Relaxed crystal structures

MgHfO2(OH)2 (P21/c), relaxed in r2SCAN+rVV10:
{"group": "P2_1/c", "cell": {"a": 6.264, "b": 4.531, "c": 5.94, "beta": 121.25}, "sites": [["Mg", "2a", 0, 0, 0], ["Hf", "2b", 0.5, 0, 0], ["O", "4e", 0.174, 0.2333, 0.3539], ["O", "4e", 0.6705, 0.2445, 0.3454], ["H", "4e", 0.2247, 0.0492, 0.4632]]}

IrO(OH) (Pmn21), relaxed in r2SCAN+rVV10:
{"group": "Pmn2_1", "cell": {"a": 3.188, "b": 4.219, "c": 4.976}, "sites": [["Ir", "2a", 0, 0.2462, 0], ["O", "2a", 0, 0.4848, 0.3632], ["O", "2a", 0, 0.0159, 0.6364], ["H", "2a", 0, 0.2706, 0.4913]]}

Hf7Ta7O12H10 (P-4m2), relaxed in r2SCAN+rVV10:
{"group": "P-4m2", "cell": {"a": 3.505, "c": 29.96}, "sites": [["Hf", "1a", 0, 0, 0], ["Hf", "2f", 0.5, 0.5, 0.0863], ["Hf", "2e", 0, 0, 0.1722], ["Hf", "2f", 0.5, 0.5, 0.2562], ["Ta", "2e", 0, 0, 0.3306], ["Ta", "2f", 0.5, 0.5, 0.3867], ["Ta", "2e", 0, 0, 0.4432], ["Ta", "1c", 0.5, 0.5, 0.5], ["O", "2g", 0, 0.5, 0.0498], ["O", "2g", 0, 0.5, 0.9636], ["O", "2g", 0, 0.5, 0.1348], ["O", "2g", 0, 0.5, 0.8766], ["O", "2g", 0, 0.5, 0.218], ["O", "2g", 0, 0.5, 0.7891], ["H", "2g", 0, 0.5, 0.2986], ["H", "2g", 0, 0.5, 0.7064], ["H", "2g", 0, 0.5, 0.6417], ["H", "2g", 0, 0.5, 0.4151], ["H", "2g", 0, 0.5, 0.5282]]}

Hf9Ta10O16H13 (I-4m2), relaxed in r2SCAN+rVV10:
{"group": "I-4m2", "cell": {"a": 3.506, "c": 80.544}, "sites": [["Hf", "2a", 0, 0, 0], ["Hf", "4e", 0, 0, 0.4677], ["Hf", "4e", 0, 0, 0.0645], ["Hf", "4e", 0, 0, 0.4035], ["Hf", "4e", 0, 0, 0.1277], ["Ta", "4e", 0, 0, 0.3446], ["Ta", "4e", 0, 0, 0.1763], ["Ta", "4e", 0, 0, 0.3027], ["Ta", "4e", 0, 0, 0.2185], ["Ta", "4e", 0, 0, 0.2605], ["O", "4f", 0, 0.5, 0.019], ["O", "4f", 0, 0.5, 0.9868], ["O", "4f", 0, 0.5, 0.0511], ["O", "4f", 0, 0.5, 0.9544], ["O", "4f", 0, 0.5, 0.0827], ["O", "4f", 0, 0.5, 0.9219], ["O", "4f", 0, 0.5, 0.1136], ["O", "4f", 0, 0.5, 0.8892], ["H", "4f", 0, 0.5, 0.1435], ["H", "4f", 0, 0.5, 0.8584], ["H", "4f", 0, 0.5, 0.8343], ["H", "4f", 0, 0.5, 0.1869], ["H", "4f", 0, 0.5, 0.7921], ["H", "4f", 0, 0.5, 0.2289], ["H", "2d", 0, 0.5, 0.75]]}

HfHO (P-4m2), relaxed in r2SCAN+rVV10:
{"group": "P-4m2", "cell": {"a": 3.528, "c": 28.358}, "sites": [["Hf", "1a", 0, 0, 0], ["Hf", "2f", 0.5, 0.5, 0.0908], ["Hf", "2e", 0, 0, 0.1812], ["Hf", "2f", 0.5, 0.5, 0.2694], ["Hf", "2e", 0, 0, 0.3515], ["Hf", "2f", 0.5, 0.5, 0.4273], ["Hf", "1d", 0, 0, 0.5], ["O", "2g", 0, 0.5, 0.0522], ["O", "2g", 0, 0.5, 0.9615], ["O", "2g", 0, 0.5, 0.1416], ["O", "2g", 0, 0.5, 0.87], ["O", "2g", 0, 0.5, 0.2292], ["O", "2g", 0, 0.5, 0.7779], ["H", "2g", 0, 0.5, 0.3137], ["H", "2g", 0, 0.5, 0.6886], ["H", "2g", 0, 0.5, 0.3889], ["H", "2g", 0, 0.5, 0.6115], ["H", "2g", 0, 0.5, 0.4631], ["H", "2g", 0, 0.5, 0.5368]]}

HfHO (P-4m2), relaxed in r2SCAN:
{"group": "P-4m2", "cell": {"a": 3.536, "c": 28.476}, "sites": [["Hf", "1a", 0, 0, 0], ["Hf", "2f", 0.5, 0.5, 0.0908], ["Hf", "2e", 0, 0, 0.1813], ["Hf", "2f", 0.5, 0.5, 0.2693], ["Hf", "2e", 0, 0, 0.3515], ["Hf", "2f", 0.5, 0.5, 0.4273], ["Hf", "1d", 0, 0, 0.5], ["O", "2g", 0, 0.5, 0.0528], ["O", "2g", 0, 0.5, 0.9621], ["O", "2g", 0, 0.5, 0.1422], ["O", "2g", 0, 0.5, 0.8704], ["O", "2g", 0, 0.5, 0.2295], ["O", "2g", 0, 0.5, 0.7782], ["H", "2g", 0, 0.5, 0.3138], ["H", "2g", 0, 0.5, 0.6887], ["H", "2g", 0, 0.5, 0.3889], ["H", "2g", 0, 0.5, 0.6115], ["H", "2g", 0, 0.5, 0.4631], ["H", "2g", 0, 0.5, 0.5368]]}

PtTh3H4O4 (P4/mmm), relaxed in r2SCAN:
{"group": "P4/mmm", "cell": {"a": 3.979, "c": 9.21}, "sites": [["Pt", "1a", 0, 0, 0], ["Th", "2h", 0.5, 0.5, 0.2016], ["Th", "1b", 0, 0, 0.5], ["O", "4i", 0, 0.5, 0.3494], ["H", "2f", 0, 0.5, 0], ["H", "2g", 0, 0, 0.1766]]}

Th3IrH4O4 (Amm2), relaxed in r2SCAN:
{"group": "Amm2", "cell": {"a": 9.308, "b": 5.575, "c": 5.578}, "sites": [["Ir", "2a", 0, 0, 0], ["Th", "4c", 0.203, 0, 0.4961], ["Th", "2b", 0.5, 0, -0.0043], ["O", "8f", 0.35, 0.25, 0.2457], ["H", "4d", 0, 0.2372, 0.2292], ["H", "4c", 0.1767, 0, -0.0062]]}

Th3IrH4O4 (Amm2), relaxed in r2SCAN+rVV10:
{"group": "Amm2", "cell": {"a": 9.275, "b": 5.556, "c": 5.557}, "sites": [["Ir", "2a", 0, 0, 0], ["Th", "4c", 0.2023, 0, 0.4981], ["Th", "2b", 0.5, 0, -0.0022], ["O", "8f", 0.3498, 0.25, 0.2478], ["H", "4d", 0, 0.2418, 0.2374], ["H", "4c", 0.1774, 0, -0.0036]]}

Th3OsH4O4 (P4/mmm), relaxed in r2SCAN+rVV10:
{"group": "P4/mmm", "cell": {"a": 3.897, "c": 9.409}, "sites": [["Th", "1a", 0, 0, 0], ["Th", "2h", 0.5, 0.5, 0.2959], ["Os", "1b", 0, 0, 0.5], ["O", "4i", 0, 0.5, 0.1489], ["H", "2e", 0, 0.5, 0.5], ["H", "2g", 0, 0, 0.3213]]}

Th3IrH4O4 (P4/mbm), relaxed in r2SCAN+rVV10:
{"group": "P4/mbm", "cell": {"a": 5.67, "c": 9.384}, "sites": [["Th", "2c", 0, 0.5, 0.5], ["Th", "4e", 0, 0, 0.2113], ["Ir", "2d", 0, 0.5, 0], ["O", "8k", 0.2565, 0.7565, 0.3528], ["H", "8k", 0.1393, 0.6393, 0.1263]]}

Th3IrH4O4 (P4/mmm), relaxed in r2SCAN+rVV10:
{"group": "P4/mmm", "cell": {"a": 3.95, "c": 18.483}, "sites": [["Th", "1c", 0.5, 0.5, 0], ["Th", "2h", 0.5, 0.5, 0.2022], ["Th", "2g", 0, 0, 0.354], ["Th", "1d", 0.5, 0.5, 0.5], ["Ir", "2g", 0, 0, 0.0915], ["O", "4i", 0, 0.5, 0.2669], ["O", "4i", 0, 0.5, 0.4175], ["H", "1a", 0, 0, 0], ["H", "4i", 0, 0.5, 0.0934], ["H", "2g", 0, 0, 0.1787], ["H", "1b", 0, 0, 0.5]]}
